Relaxed structures from a DFT study of interstitial Cu in HfZrO4 (P21)

They can include metastable forms and reference structures, such as a clean host or a free molecule. Learned potentials proposed many of the starting structures, and made any amorphous part.

A periodic cell (CuHf16O64Zr16, charge +2, net moment 1 μB), relaxed in DD-RSH-CAM:
97
Lattice="-0.0046 0 10.5321 10.0993 0 5.2652 -0.0023 10.1551 5.266" pbc="T T T"
O 2.244 0.851 1.838
Zr 1.19 2.551 2.483
Zr 3.862 0.015 2.769
O 2.825 3.287 3.419
O 0.177 1.285 3.811
O 5.201 1.278 3.809
O 0.178 6.344 3.854
O 0.153 3.814 4.082
O 2.843 0.732 4.52
O 7.896 0.75 4.524
O 2.818 5.869 4.646
Hf 3.847 2.478 5.146
Hf 1.125 5.064 5.477
O 2.202 3.313 6.004
O 7.271 3.291 6.014
O 2.21 8.407 6.017
O 4.895 1.228 6.439
O 9.939 1.286 6.454
O 4.867 6.334 6.466
O 4.901 3.779 6.744
O 2.209 0.753 7.141
O 7.263 0.753 7.156
O 2.163 5.829 7.212
O 7.232 5.815 7.205
Zr 1.183 2.522 7.721
Zr 6.253 2.516 7.742
Zr 1.175 7.621 7.733
Zr 6.228 7.602 7.753
Zr 8.923 0.013 8.047
Zr 3.854 5.044 8.003
Zr 8.918 5.079 8.079
O 2.852 3.248 8.588
O 2.843 8.391 8.619
O 7.907 8.364 8.624
O 7.879 3.317 8.654
O 5.198 1.232 9.048
O 0.159 1.263 9.089
O 5.159 6.341 9.079
O 0.132 6.354 9.113
O 0.118 3.805 9.337
O 0.159 8.891 9.326
O 5.237 8.908 9.314
O 5.172 3.788 9.409
O 2.82 0.673 9.747
O 7.897 0.765 9.788
O 2.738 5.874 9.804
O 7.914 5.859 9.803
Hf 3.85 2.335 10.274
Hf 3.882 7.698 10.319
Hf 8.924 2.52 10.364
Hf 8.932 7.633 10.356
Hf 6.335 5.038 10.675
Hf 0.97 5.103 10.67
Hf 1.179 10.133 10.693
Hf 6.258 10.138 10.689
Cu 3.604 4.868 11.103
O 2.295 3.411 11.169
O 7.263 3.301 11.271
O 2.223 8.38 11.271
O 7.261 8.367 11.264
O 4.817 6.293 11.64
O 4.908 1.253 11.691
O 9.937 1.262 11.704
O 9.895 6.357 11.746
O 4.894 8.838 11.936
O 9.916 3.806 11.971
O 9.931 8.899 11.951
O 4.861 3.832 12.061
O 7.256 0.761 12.429
O 7.205 5.824 12.44
O 2.183 5.764 12.473
Zr 6.227 2.522 13.012
Zr 1.2 7.601 13.011
Zr 6.257 7.611 13.012
Zr 8.876 5.07 13.328
Zr 3.854 10.09 13.269
Zr 3.833 5.081 13.637
O 7.859 3.298 13.903
O 2.878 8.307 13.888
O 7.885 8.379 13.895
O 5.238 6.364 14.42
O 0.182 8.884 14.592
O 5.224 8.889 14.595
O 5.176 3.808 14.7
O 7.895 5.835 15.087
Hf 8.885 2.5 15.618
Hf 8.897 7.636 15.627
Hf 3.887 7.661 15.679
Hf 6.257 5.067 16.008
Hf 1.144 10.139 15.963
Hf 6.26 10.125 15.956
O 7.249 8.373 16.535
O 9.872 6.368 17.02
O 9.95 3.813 17.225
O 4.88 8.881 17.227
O 9.943 8.88 17.22
Zr 8.916 10.14 18.57

A periodic cell (CuHf16O64Zr16, charge +1), relaxed in DD-RSH-CAM:
97
Lattice="-0.0046 0 10.5321 10.0993 0 5.2652 -0.0023 10.1551 5.266" pbc="T T T"
O 2.211 0.778 1.887
Zr 1.195 2.549 2.458
Zr 3.863 0.015 2.785
O 2.85 3.291 3.386
O 0.174 1.27 3.821
O 5.211 1.277 3.823
O 0.172 6.342 3.839
O 0.165 3.808 4.071
O 2.847 0.749 4.54
O 7.896 0.752 4.534
O 2.838 5.853 4.59
Hf 3.858 2.504 5.128
Hf 1.151 5.065 5.448
O 2.203 3.302 5.998
O 7.253 3.286 6.005
O 2.209 8.384 6.009
O 4.89 1.261 6.451
O 9.925 1.274 6.46
O 4.865 6.345 6.481
O 4.883 3.802 6.722
O 2.199 0.753 7.162
O 7.252 0.751 7.172
O 2.181 5.824 7.166
O 7.226 5.816 7.204
Zr 1.179 2.526 7.728
Zr 6.237 2.534 7.747
Zr 1.194 7.604 7.747
Zr 6.231 7.607 7.757
Zr 3.854 5.062 8.027
Zr 8.918 0.002 8.058
Zr 8.907 5.073 8.081
O 2.851 3.275 8.611
O 7.902 3.294 8.636
O 2.852 8.407 8.624
O 7.909 8.359 8.627
O 5.194 1.236 9.069
O 0.159 1.264 9.096
O 0.115 6.344 9.101
O 5.171 6.335 9.111
O 0.13 3.801 9.33
O 0.167 8.88 9.343
O 5.234 8.897 9.331
O 5.22 3.775 9.366
O 2.699 5.949 9.717
O 2.829 0.692 9.778
O 7.892 0.76 9.802
O 7.899 5.846 9.813
Hf 3.854 2.392 10.299
Hf 3.879 7.673 10.34
Hf 8.928 2.522 10.358
Hf 8.926 7.618 10.368
Hf 0.997 5.091 10.667
Hf 6.283 5.051 10.704
Hf 1.177 10.142 10.695
Hf 6.245 10.152 10.703
Cu 3.528 4.863 11.042
O 2.185 3.256 11.204
O 7.28 3.305 11.267
O 2.222 8.387 11.274
O 7.266 8.38 11.266
O 4.895 1.259 11.701
O 9.933 1.266 11.715
O 9.915 6.348 11.73
O 4.887 6.373 11.723
O 4.889 8.886 11.945
O 4.917 3.83 12.029
O 9.93 3.806 11.964
O 9.941 8.886 11.972
O 7.251 0.746 12.434
O 2.185 5.771 12.441
O 7.232 5.832 12.447
Zr 6.241 2.519 13.007
Zr 1.194 7.601 13.005
Zr 6.231 7.619 13.001
Zr 8.882 5.064 13.317
Zr 3.85 10.113 13.291
Zr 3.875 5.079 13.531
O 7.879 3.284 13.898
O 2.87 8.32 13.886
O 7.891 8.372 13.9
O 5.244 6.357 14.425
O 0.175 8.88 14.606
O 5.218 8.885 14.602
O 5.2 3.812 14.666
O 7.894 5.822 15.093
Hf 8.891 2.509 15.628
Hf 8.89 7.628 15.623
Hf 3.877 7.64 15.664
Hf 6.244 5.072 16.002
Hf 1.153 10.138 15.976
Hf 6.246 10.128 15.961
O 7.243 8.367 16.537
O 9.885 6.364 17.002
O 9.917 3.824 17.217
O 4.88 8.883 17.234
O 9.942 8.882 17.231
Zr 8.917 10.141 18.584

A periodic cell (CuHf16O64Zr16, net moment 1 μB), relaxed in DD-RSH-CAM:
97
Lattice="-0.0046 0 10.5321 10.0993 0 5.2652 -0.0023 10.1551 5.266" pbc="T T T"
O 2.214 0.788 1.894
Zr 1.202 2.557 2.448
Zr 3.87 0.042 2.788
O 2.864 3.292 3.377
O 0.185 1.263 3.822
O 5.223 1.289 3.832
O 0.167 6.343 3.837
O 0.186 3.807 4.067
O 7.898 0.75 4.539
O 2.857 0.766 4.554
O 2.84 5.846 4.573
Hf 3.871 2.526 5.13
Hf 1.165 5.062 5.453
O 2.192 3.285 5.986
O 7.259 3.286 5.991
O 2.211 8.365 6.022
O 4.894 1.259 6.453
O 9.931 1.266 6.46
O 4.891 6.368 6.481
O 4.88 3.798 6.696
O 7.268 0.727 7.17
O 2.193 0.751 7.171
O 2.176 5.795 7.174
O 7.231 5.811 7.207
Zr 1.167 2.516 7.722
Zr 6.252 2.519 7.723
Zr 1.232 7.557 7.786
Zr 6.217 7.604 7.758
Zr 3.852 5.005 8.126
Zr 8.9 5.064 8.094
O 2.87 3.208 8.588
O 7.963 3.253 8.602
O 7.906 8.351 8.631
O 2.85 8.471 8.628
O 5.201 1.213 9.07
O 0.158 1.259 9.098
O 0.048 6.34 9.084
O 5.179 6.354 9.144
O 5.394 3.689 9.277
O 0.144 3.801 9.323
O 5.234 8.909 9.334
O 0.165 8.867 9.37
O 2.557 6.135 9.701
O 2.833 0.703 9.798
O 7.9 0.751 9.81
O 7.888 5.831 9.816
Hf 3.891 2.453 10.297
Hf 8.931 2.523 10.349
Hf 3.858 7.702 10.343
Hf 8.926 7.602 10.376
Hf 6.231 5.046 10.688
Hf 0.984 5.104 10.671
Hf 1.183 10.149 10.696
Hf 6.248 10.147 10.709
Cu 3.519 4.914 10.906
O 2.172 3.282 11.217
O 7.291 3.308 11.265
O 2.229 8.427 11.307
O 7.263 8.37 11.265
O 4.905 1.271 11.709
O 9.931 1.262 11.716
O 9.914 6.335 11.725
O 4.835 6.376 11.746
O 4.919 3.824 12.012
O 9.927 3.805 11.959
O 4.895 8.894 11.959
O 9.958 8.866 12.001
O 7.253 0.74 12.439
O 2.171 5.776 12.427
O 7.209 5.832 12.437
Zr 6.246 2.523 13
Zr 1.19 7.605 13.013
Zr 6.221 7.615 13.004
Zr 8.86 5.06 13.303
Zr 3.84 10.116 13.319
Zr 8.935 10.141 13.331
Zr 3.873 5.082 13.481
O 7.893 3.272 13.894
O 2.857 8.323 13.903
O 7.878 8.374 13.9
O 5.228 6.354 14.416
O 5.212 3.817 14.639
O 0.17 8.877 14.624
O 5.212 8.87 14.616
O 7.863 5.822 15.088
Hf 8.904 2.507 15.628
Hf 8.873 7.622 15.618
Hf 3.879 7.623 15.675
Hf 6.217 5.073 16.007
Hf 1.173 10.128 15.992
Hf 6.235 10.136 15.959
O 7.237 8.371 16.541
O 9.874 6.37 17.002
O 9.905 3.826 17.208
O 4.88 8.898 17.243
O 9.939 8.881 17.245
Zr 8.913 10.132 18.595

A periodic cell (CuHf16O64Zr16, charge -1), relaxed in DD-RSH-CAM:
97
Lattice="-0.0046 0 10.5321 10.0993 0 5.2652 -0.0023 10.1551 5.266" pbc="T T T"
O 2.03 0.574 1.945
Zr 1.106 2.45 2.533
Zr 3.86 0.079 2.823
O 2.469 3.832 3.651
O 0.176 6.292 3.77
O 0.157 1.227 3.882
O 5.432 1.187 3.934
O 0.032 3.764 4.126
O 2.857 0.673 4.614
O 7.974 0.714 4.577
Hf 3.862 2.462 4.985
Hf 1.319 4.936 5.313
O 2.238 3.196 6.037
O 7.273 3.301 5.969
O 2.216 8.377 5.979
O 4.87 1.286 6.431
O 9.879 1.267 6.499
O 4.896 6.388 6.463
O 4.916 3.845 6.691
O 2.221 5.767 7.136
O 2.162 0.702 7.207
O 7.237 0.716 7.181
O 7.248 5.82 7.171
Zr 1.188 2.511 7.742
Zr 6.23 2.539 7.694
Zr 1.212 7.574 7.691
Zr 6.232 7.629 7.754
Zr 3.886 5.085 8.038
Zr 8.897 5.036 8.064
O 7.877 3.247 8.614
O 2.865 3.287 8.624
O 2.843 8.314 8.622
O 7.915 8.349 8.623
O 5.197 1.292 9.026
O 0.19 1.25 9.128
O 0.181 6.32 9.067
O 5.221 6.344 9.105
O 5.248 3.818 9.319
O 0.167 8.857 9.344
O 5.216 8.863 9.341
O 0.196 3.788 9.361
O 2.861 0.742 9.821
O 7.9 0.742 9.794
O 2.854 5.806 9.799
O 7.882 5.817 9.797
Hf 3.91 2.501 10.239
Hf 3.852 7.611 10.34
Hf 8.871 2.507 10.413
Hf 8.956 7.55 10.362
Hf 1.207 5.045 10.715
Hf 6.225 5.087 10.712
Hf 1.16 10.108 10.723
Hf 6.255 10.132 10.7
O 7.288 8.335 11.246
O 2.255 3.234 11.307
O 7.251 3.325 11.276
O 2.21 8.371 11.26
O 4.993 1.277 11.621
O 9.921 1.243 11.746
O 9.976 6.291 11.662
O 4.899 6.39 11.74
O 4.907 8.902 11.949
O 9.965 3.768 11.985
O 4.884 3.872 11.973
O 9.92 8.843 11.951
O 7.297 0.746 12.441
O 7.271 5.836 12.437
O 2.245 5.893 12.39
Cu 3.545 2.667 12.84
Zr 6.229 2.512 13.019
Zr 1.203 7.607 13.012
Zr 6.267 7.641 12.972
Zr 8.944 5.052 13.294
Zr 3.867 10.15 13.281
Zr 8.918 10.117 13.32
Zr 3.867 5.267 13.419
O 7.916 3.268 13.889
O 2.893 8.381 13.866
O 7.914 8.355 13.899
O 5.276 6.414 14.404
O 5.177 3.854 14.588
O 0.192 8.838 14.607
O 5.254 8.937 14.582
O 7.918 5.805 15.069
O 2.869 6.047 15.099
Hf 8.921 2.521 15.622
Hf 8.937 7.567 15.623
Hf 3.91 7.717 15.663
Hf 6.236 5.087 15.971
Hf 1.171 10.129 15.979
Hf 6.283 10.116 15.956
O 7.271 8.345 16.522
O 9.957 6.322 16.957
O 9.962 3.793 17.247
O 4.906 8.924 17.233
O 9.937 8.857 17.239
Zr 8.925 10.131 18.62

A periodic cell (CuHf16O64Zr16, charge -2, net moment 1 μB), relaxed in DD-RSH-CAM:
97
Lattice="-0.0046 0 10.5321 10.0993 0 5.2652 -0.0023 10.1551 5.266" pbc="T T T"
O 2.058 0.548 1.947
Zr 1.074 2.476 2.523
Zr 3.879 0.059 2.832
O 2.499 3.838 3.66
O 0.176 6.302 3.759
O 0.178 1.2 3.934
O 5.458 1.169 3.973
O 0.024 3.795 4.13
O 2.882 0.665 4.621
O 7.986 0.7 4.583
Hf 3.883 2.462 4.996
Hf 1.328 4.932 5.313
O 2.232 3.189 6.032
O 7.261 3.289 5.975
O 2.212 8.36 5.972
O 9.87 1.237 6.483
O 4.871 1.285 6.46
O 4.895 6.381 6.456
O 4.915 3.843 6.691
O 2.221 5.76 7.134
O 2.162 0.706 7.212
O 7.243 0.719 7.194
O 7.248 5.822 7.175
Zr 1.188 2.517 7.746
Zr 6.226 2.541 7.707
Zr 1.21 7.571 7.689
Zr 6.238 7.628 7.753
Zr 3.874 0.014 8.028
Zr 3.888 5.082 8.036
Zr 8.9 5.039 8.054
O 2.88 3.279 8.604
O 7.874 3.258 8.617
O 2.851 8.298 8.616
O 7.92 8.347 8.617
O 5.208 1.291 9.049
O 0.194 1.258 9.129
O 0.17 6.318 9.055
O 5.226 6.337 9.097
O 0.197 3.792 9.328
O 5.248 3.818 9.315
O 0.179 8.849 9.343
O 5.223 8.851 9.347
O 2.86 0.749 9.823
O 7.897 0.755 9.796
O 2.859 5.805 9.79
O 7.881 5.824 9.796
Hf 3.892 2.527 10.268
Hf 3.851 7.605 10.338
Hf 8.878 2.515 10.409
Hf 8.963 7.55 10.359
Hf 1.2 5.047 10.704
Hf 6.223 5.081 10.709
Hf 1.162 10.125 10.724
Hf 6.264 10.131 10.721
O 2.222 3.279 11.24
O 7.29 8.322 11.245
O 7.242 3.32 11.276
O 2.213 8.37 11.255
O 4.982 1.259 11.619
O 9.981 6.288 11.652
O 4.907 6.395 11.73
O 9.912 1.254 11.764
O 4.834 3.875 11.93
O 9.961 3.767 11.975
O 9.92 8.833 11.955
O 4.909 8.903 11.961
O 7.282 0.724 12.444
O 7.265 5.831 12.439
O 2.244 5.904 12.386
Cu 3.543 2.593 12.921
Zr 6.175 2.497 13.018
Zr 1.204 7.619 13.007
Zr 6.271 7.639 12.977
Zr 8.933 5.034 13.294
Zr 8.945 10.14 13.328
Zr 3.859 5.241 13.406
O 7.91 3.278 13.905
O 2.893 8.397 13.867
O 7.918 8.367 13.892
O 5.266 6.413 14.394
O 5.202 3.867 14.598
O 0.194 8.846 14.607
O 5.253 8.935 14.583
O 7.912 5.816 15.07
O 2.858 6.055 15.089
Hf 8.921 2.528 15.619
Hf 8.939 7.574 15.615
Hf 3.91 7.711 15.658
Hf 6.239 5.082 15.97
Hf 1.18 10.136 15.989
Hf 6.284 10.12 15.955
O 7.273 8.34 16.516
O 9.958 6.347 16.957
O 9.913 3.829 17.184
O 4.911 8.913 17.232
O 9.94 8.873 17.237
Zr 8.923 10.143 18.624

A periodic cell (CuHf16O64Zr16, charge -3), relaxed in DD-RSH-CAM:
97
Lattice="-0.0046 0 10.5321 10.0993 0 5.2652 -0.0023 10.1551 5.266" pbc="T T T"
O 1.919 0.38 1.998
Zr 1.172 2.45 2.427
Zr 3.825 0.084 2.775
O 2.5 3.814 3.603
O 0.159 6.306 3.744
O 0.177 1.249 3.896
O 5.478 1.168 4.003
O 0.021 3.808 4.105
O 2.883 0.675 4.6
O 7.992 0.696 4.583
Hf 3.92 2.473 4.993
Hf 1.311 4.93 5.296
O 2.175 8.316 5.933
O 2.224 3.194 6
O 7.247 3.289 5.984
O 4.866 1.283 6.481
O 9.869 1.252 6.459
O 4.876 6.383 6.452
O 4.906 3.842 6.699
O 2.197 5.752 7.131
O 2.159 0.709 7.208
O 7.241 0.719 7.196
O 7.231 5.828 7.192
Zr 1.181 2.532 7.73
Zr 6.201 2.54 7.728
Zr 1.2 7.586 7.665
Zr 6.208 7.638 7.752
Zr 3.867 0.022 8.037
Zr 8.961 0.004 8.048
Zr 8.896 5.031 8.039
Zr 3.863 5.064 8.043
O 2.867 3.262 8.585
O 7.857 3.257 8.622
O 2.846 8.279 8.595
O 7.903 8.343 8.605
O 0.146 6.347 9.037
O 0.19 1.266 9.11
O 5.192 1.285 9.074
O 5.206 6.334 9.087
O 0.161 3.823 9.277
O 5.216 3.81 9.329
O 0.164 8.874 9.33
O 5.21 8.852 9.33
O 7.904 0.752 9.791
O 2.839 5.812 9.777
O 7.86 5.807 9.798
O 2.842 0.712 9.867
Hf 3.817 2.508 10.345
Hf 8.933 7.536 10.344
Hf 3.843 7.608 10.32
Hf 8.881 2.528 10.388
Hf 1.161 5.073 10.671
Hf 6.199 5.055 10.703
Hf 1.162 10.145 10.7
Hf 6.258 10.133 10.723
O 2.046 3.304 11.093
O 7.26 8.307 11.228
O 2.198 8.378 11.23
O 7.233 3.321 11.274
O 5.01 1.25 11.642
O 9.968 6.281 11.633
O 9.914 1.26 11.74
O 4.892 6.388 11.715
O 9.944 3.769 11.947
O 4.764 3.856 11.916
O 9.864 8.814 11.922
O 4.889 8.904 11.956
O 7.296 0.703 12.435
O 7.245 5.834 12.439
O 2.228 5.906 12.368
Zr 6.179 2.485 13.034
Cu 3.605 2.558 12.963
Zr 1.194 7.615 12.983
Zr 6.256 7.637 12.97
Zr 8.919 5.037 13.279
Zr 3.855 5.219 13.388
O 7.904 3.299 13.915
O 2.875 8.401 13.853
O 7.903 8.382 13.879
O 5.247 6.426 14.384
O 5.241 3.905 14.63
O 0.172 8.835 14.586
O 5.241 8.935 14.572
O 7.9 5.835 15.069
O 2.844 6.04 15.074
Hf 8.911 2.55 15.611
Hf 8.92 7.594 15.602
Hf 3.897 7.7 15.637
Hf 6.277 10.126 15.945
Hf 6.237 5.098 15.979
Hf 1.135 10.103 15.97
O 7.25 8.335 16.507
O 9.921 6.36 16.953
O 9.866 3.827 17.166
O 4.88 8.915 17.209
O 9.932 8.882 17.219
Zr 8.918 10.144 18.614

A periodic cell (CuHf16O64Zr16, charge +3, net moment 2 μB), relaxed in DD-RSH-CAM:
97
Lattice="-0.0046 0 10.5321 10.0993 0 5.2652 -0.0023 10.1551 5.266" pbc="T T T"
O 2.252 0.861 1.806
Zr 1.205 2.549 2.485
Zr 3.862 0.011 2.751
O 2.837 3.313 3.409
O 0.18 1.282 3.807
O 5.186 1.274 3.796
O 0.225 6.34 3.809
O 0.161 3.815 4.078
O 2.827 0.737 4.494
O 7.87 0.768 4.505
O 2.856 5.852 4.614
Hf 3.831 2.454 5.147
Hf 1.159 5.065 5.465
O 2.211 3.311 6.003
O 7.295 3.295 6.037
O 2.202 8.404 6.014
O 4.889 1.22 6.428
O 9.929 1.288 6.459
O 4.869 6.329 6.493
O 4.928 3.777 6.799
O 2.199 0.747 7.117
O 7.259 0.746 7.141
O 2.18 5.822 7.22
O 7.258 5.843 7.217
Zr 1.176 2.512 7.711
Zr 1.177 7.614 7.726
Zr 6.272 2.491 7.753
Zr 6.221 7.613 7.753
Zr 8.921 0.012 8.046
Zr 3.869 5.033 8.017
Zr 8.936 5.08 8.074
O 2.828 3.252 8.595
O 2.84 8.386 8.628
O 7.906 8.373 8.625
O 7.858 3.349 8.671
O 5.175 1.23 9.034
O 0.149 1.257 9.09
O 0.124 6.339 9.08
O 5.16 6.343 9.114
O 0.1 3.785 9.315
O 0.153 8.883 9.317
O 5.231 8.907 9.296
O 5.106 3.809 9.493
O 2.792 0.655 9.714
O 7.876 0.791 9.761
O 7.937 5.859 9.812
O 2.713 5.886 9.895
Hf 3.804 2.289 10.266
Hf 3.871 7.705 10.324
Hf 8.93 2.532 10.358
Hf 8.921 7.633 10.361
Hf 0.93 5.076 10.599
Hf 6.357 5.039 10.683
Hf 1.162 10.141 10.67
Hf 6.243 10.135 10.674
Cu 3.646 4.818 11.091
O 2.296 3.43 11.177
O 7.279 3.317 11.275
O 2.205 8.371 11.289
O 7.255 8.364 11.258
O 4.904 1.248 11.67
O 9.928 1.271 11.696
O 4.746 6.275 11.712
O 9.914 6.357 11.719
O 4.885 8.834 11.913
O 9.922 8.898 11.94
O 9.926 3.812 11.961
O 4.897 3.837 12.131
O 7.245 0.752 12.402
O 7.194 5.842 12.441
O 2.201 5.794 12.521
Zr 6.246 2.486 13.005
Zr 6.254 7.634 13.012
Zr 1.129 7.719 13.032
Zr 8.893 0.006 13.3
Zr 8.865 5.062 13.302
Zr 3.841 10.078 13.251
Zr 4.001 5.04 13.679
O 7.856 3.294 13.897
O 2.86 8.309 13.886
O 7.878 8.383 13.895
O 5.309 6.363 14.472
O 0.17 8.892 14.579
O 5.21 8.883 14.575
O 5.201 3.793 14.766
O 7.931 5.809 15.102
Hf 8.873 2.49 15.616
Hf 8.892 7.628 15.626
Hf 3.878 7.652 15.677
Hf 6.253 10.118 15.931
Hf 1.13 10.141 15.968
Hf 6.296 5.075 16.06
O 7.239 8.367 16.52
O 9.922 6.383 17.005
O 9.976 3.829 17.231
O 4.872 8.876 17.212
O 9.909 8.915 17.203

A periodic cell (CuHf16O64Zr16, charge -3), relaxed in DD-RSH-CAM:
97
Lattice="-0.0046 0 10.5321 10.0993 0 5.2652 -0.0023 10.1551 5.266" pbc="T T T"
Zr 1.187 2.735 2.406
Cu 1.48 0.125 2.864
O 2.858 3.382 3.435
O 0.159 6.383 3.832
O 0.18 1.331 3.939
O 5.234 1.305 3.875
O 0.097 3.877 4.103
O 2.833 5.85 4.541
O 2.826 0.77 4.566
O 7.881 0.753 4.552
Hf 3.851 2.536 5.091
Hf 6.221 0.003 5.442
Hf 1.139 0.027 5.518
Hf 1.19 5.084 5.45
O 2.173 8.303 5.905
O 2.183 3.288 6.008
O 7.188 3.261 5.978
O 4.872 6.327 6.448
O 4.845 1.264 6.467
O 9.903 1.318 6.456
O 4.862 3.8 6.735
O 7.224 0.738 7.165
O 2.157 0.761 7.186
O 2.194 5.78 7.175
O 7.238 5.833 7.17
Zr 6.202 7.609 7.733
Zr 1.176 7.704 7.7
Zr 6.205 2.512 7.766
Zr 1.156 2.565 7.765
Zr 3.963 10.114 8.003
Zr 3.832 5.047 8.111
Zr 8.907 5.098 8.077
O 7.872 3.297 8.619
O 3 8.184 8.572
O 7.907 8.346 8.599
O 2.836 3.229 8.655
O 5.176 1.24 9.083
O 0.137 1.322 9.122
O 5.222 6.312 9.098
O 0.131 6.391 9.096
O 0.17 3.859 9.321
O 5.276 8.864 9.318
O 5.178 3.771 9.396
O 0.066 8.884 9.438
O 2.805 0.649 9.731
O 7.886 0.792 9.784
O 2.822 5.847 9.807
O 7.862 5.806 9.81
Hf 3.853 7.606 10.342
Hf 8.886 7.603 10.335
Hf 8.912 2.551 10.363
Hf 3.709 2.384 10.49
Hf 6.193 5.028 10.692
Hf 1.137 5.167 10.701
O 2.211 3.557 11.22
O 7.173 8.331 11.209
O 2.185 8.415 11.221
O 7.264 3.306 11.27
O 5.054 1.28 11.661
O 4.872 6.324 11.699
O 9.924 6.328 11.711
O 9.883 1.304 11.777
O 9.697 8.79 11.825
O 4.852 8.882 11.932
O 4.883 3.784 12.035
O 9.925 3.821 11.973
O 2.608 1.313 12.064
O 7.278 0.728 12.444
O 7.235 5.821 12.444
O 2.212 5.955 12.427
Zr 6.249 2.522 13.014
Zr 6.221 7.611 12.964
Zr 1.177 7.659 13.021
Zr 3.832 5.084 13.32
Zr 8.918 5.101 13.311
Zr 8.967 10.133 13.312
Zr 3.851 10.151 13.305
Zr 8.92 0.021 13.364
O 2.885 8.341 13.849
O 7.91 3.296 13.884
O 7.863 8.343 13.882
O 5.2 6.345 14.347
O 5.215 3.82 14.631
O 0.172 8.92 14.605
O 5.232 8.881 14.56
O 7.876 5.809 15.084
Hf 8.905 2.568 15.634
Hf 3.881 7.6 15.598
Hf 8.866 7.59 15.64
Hf 6.265 10.136 15.919
Hf 6.208 5.044 15.982
Hf 1.16 10.106 16.072
O 7.248 8.373 16.528
O 9.902 6.411 17.025
O 9.758 3.867 17.119
O 4.872 8.832 17.126
O 9.932 8.931 17.273

A periodic cell (CuHf16O64Zr16, charge +3, net moment 2 μB), relaxed in HSE06:
97
Lattice="-0.0046 0 10.5321 10.0993 0 5.2652 -0.0023 10.1551 5.266" pbc="T T T"
O 2.247 0.867 1.817
Zr 1.192 2.563 2.496
Zr 3.866 0.026 2.76
O 2.851 3.271 3.416
O 0.195 1.292 3.827
O 5.211 1.277 3.821
O 0.23 6.344 3.834
O 0.161 3.817 4.067
O 2.85 0.712 4.52
O 7.904 0.741 4.527
O 2.835 5.856 4.635
Hf 3.84 2.466 5.154
Hf 1.131 5.072 5.471
O 2.195 3.305 5.992
O 7.278 3.276 6.014
O 2.198 8.398 6.002
O 4.882 1.217 6.448
O 9.924 1.292 6.478
O 4.854 6.335 6.488
O 4.916 3.772 6.778
O 2.188 0.731 7.138
O 7.252 0.73 7.151
O 2.156 5.811 7.232
O 7.236 5.822 7.221
Zr 1.17 2.526 7.711
Zr 6.279 2.486 7.731
Zr 1.17 7.627 7.719
Zr 6.222 7.622 7.75
Zr 3.866 5.038 8.012
Zr 8.938 0.022 8.051
Zr 8.929 5.095 8.086
O 2.849 3.219 8.573
O 2.854 8.375 8.607
O 7.926 8.355 8.61
O 7.858 3.336 8.665
O 0.174 1.262 9.109
O 5.202 1.254 9.059
O 0.134 6.354 9.104
O 5.17 6.357 9.111
O 0.12 3.796 9.305
O 0.172 8.892 9.306
O 5.249 8.916 9.288
O 5.068 3.851 9.512
O 2.825 0.63 9.736
O 7.898 0.773 9.78
O 2.726 5.865 9.844
O 7.941 5.851 9.823
Hf 3.82 2.307 10.28
Hf 3.884 7.723 10.315
Hf 8.918 2.539 10.369
Hf 8.932 7.643 10.35
Hf 0.922 5.097 10.631
Hf 6.336 5.061 10.686
Hf 1.166 10.148 10.683
Hf 6.248 10.14 10.674
O 2.278 3.414 11.137
Cu 3.564 4.875 11.144
O 7.25 8.349 11.246
O 7.238 3.302 11.264
O 2.198 8.36 11.261
O 4.899 1.26 11.699
O 9.913 1.27 11.712
O 4.755 6.284 11.676
O 9.89 6.362 11.738
O 9.898 3.813 11.947
O 4.885 8.836 11.906
O 9.916 8.905 11.924
O 4.846 3.849 12.107
O 7.239 0.747 12.428
O 2.249 5.656 12.42
O 7.171 5.824 12.46
Zr 6.232 2.514 13.015
Zr 6.261 7.643 13.019
Zr 1.166 7.682 13.013
Zr 8.913 0.007 13.301
Zr 8.866 5.073 13.31
Zr 3.854 10.095 13.254
Zr 3.937 5.06 13.684
O 7.869 3.281 13.891
O 2.898 8.272 13.86
O 7.903 8.368 13.885
O 5.299 6.372 14.467
O 0.204 8.887 14.558
O 5.232 8.901 14.569
O 5.207 3.798 14.735
O 7.936 5.805 15.115
Hf 8.889 2.5 15.614
Hf 8.9 7.646 15.626
Hf 3.889 7.669 15.673
Hf 6.257 10.137 15.948
Hf 6.281 5.079 16.042
Hf 1.134 10.15 15.964
O 7.235 8.363 16.516
O 9.905 6.388 17.036
O 9.94 3.822 17.212
O 4.866 8.889 17.202
O 9.917 8.9 17.197
